Relaxed crystal structures

RhO2 (P42/mnm), relaxed in r2SCAN:
{"group": "P4_2/mnm", "cell": {"a": 4.495, "c": 3.089}, "sites": [["Rh", "2a", 0, 0, 0], ["O", "4f", 0.3063, 0.3063, 0]]}

BaRhO3 (P63/mmc), relaxed in r2SCAN:
{"group": "P6_3/mmc", "cell": {"a": 5.748, "c": 9.636}, "sites": [["Ba", "2a", 0, 0, 0], ["Ba", "2c", "1/3", "2/3", 0.25], ["Rh", "4f", "1/3", "2/3", 0.6139], ["O", "6g", 0.5, 0, 0], ["O", "6h", 0.8176, 0.6352, 0.25]]}

RhIrO4 (Cmmm), relaxed in r2SCAN:
{"group": "Cmmm", "cell": {"a": 6.376, "b": 6.323, "c": 3.125}, "sites": [["Rh", "2a", 0, 0, 0], ["Ir", "2c", 0.5, 0, 0.5], ["O", "4g", 0.31, 0, 0], ["O", "4j", 0, 0.1955, 0.5]]}

RhRuO4 (Cmmm), relaxed in r2SCAN:
{"group": "Cmmm", "cell": {"a": 6.383, "b": 6.305, "c": 3.1}, "sites": [["Rh", "2a", 0, 0, 0], ["Ru", "2c", 0.5, 0, 0.5], ["O", "4g", 0.3097, 0, 0], ["O", "4j", 0, 0.1978, 0.5]]}

RhOsO4 (Cmmm), relaxed in r2SCAN:
{"group": "Cmmm", "cell": {"a": 6.389, "b": 6.295, "c": 3.147}, "sites": [["Rh", "2a", 0, 0, 0], ["Os", "2c", 0.5, 0, 0.5], ["O", "4g", 0.313, 0, 0], ["O", "4j", 0, 0.2008, 0.5]]}

Rh2RuO6 (P42/mnm), relaxed in PBEsol:
{"group": "P4_2/mnm", "cell": {"a": 4.468, "c": 9.249}, "sites": [["Ru", "2a", 0, 0, 0], ["Rh", "4e", 0, 0, 0.333], ["O", "4f", 0.3026, 0.3026, 0], ["O", "8j", 0.309, 0.309, 0.3352]]}

Rh2UO6 (P42/mnm), relaxed in PBEsol:
{"group": "P4_2/mnm", "cell": {"a": 4.753, "c": 9.268}, "sites": [["U", "2a", 0, 0, 0], ["Rh", "4e", 0, 0, 0.3294], ["O", "4f", 0.3139, 0.3139, 0], ["O", "8j", 0.2966, 0.2966, 0.332]]}

RhIrO4 (I41md), relaxed in r2SCAN:
{"group": "I4_1md", "cell": {"a": 6.349, "c": 6.246}, "sites": [["Rh", "4a", 0, 0, 0], ["Ir", "4a", 0, 0, 0.502], ["O", "8b", 0, 0.3089, 0.9995], ["O", "8b", 0, 0.3058, 0.5027]]}

RhIrO4 (P21/c), relaxed in r2SCAN:
{"group": "P2_1/c", "cell": {"a": 6.245, "b": 4.494, "c": 5.47, "beta": 124.87}, "sites": [["Rh", "2a", 0, 0, 0], ["Ir", "2b", 0.5, 0, 0], ["O", "4e", 0.1562, 0.3101, 0.3086], ["O", "4e", 0.6517, 0.3048, 0.3062]]}

PtRhO4 (P21/c), relaxed in r2SCAN:
{"group": "P2_1/c", "cell": {"a": 6.235, "b": 4.411, "c": 5.554, "beta": 124.05}, "sites": [["Rh", "2a", 0, 0, 0], ["Pt", "2b", 0.5, 0, 0], ["O", "4e", 0.1645, 0.2818, 0.3291], ["O", "4e", 0.6735, 0.2673, 0.3465]]}

LiRh2O4 (Fd-3m), relaxed in r2SCAN:
{"group": "Fd-3m", "origin": 2, "cell": {"a": 8.479}, "sites": [["Li", "8a", 0.125, 0.125, 0.125], ["Rh", "16d", 0.5, 0.5, 0.5], ["O", "32e", 0.262, 0.262, 0.262]]}

RhIrO4 (P-421m), relaxed in r2SCAN:
{"group": "P-42_1m", "cell": {"a": 4.491, "c": 6.247}, "sites": [["Rh", "2c", 0, 0.5, 0.1239], ["Ir", "2c", 0, 0.5, 0.6261], ["O", "4e", 0.3088, 0.8088, 0.1265], ["O", "4e", 0.3056, 0.8056, 0.6235]]}

RhIrO4 (P2/c), relaxed in r2SCAN:
{"group": "P2/c", "cell": {"a": 4.292, "b": 5.559, "c": 5.222, "beta": 90.88}, "sites": [["Rh", "2f", 0.5, 0.6388, 0.25], ["Ir", "2e", 0, 0.1429, 0.25], ["O", "4g", 0.2366, 0.1109, 0.9218], ["O", "4g", 0.258, 0.3849, 0.4185]]}
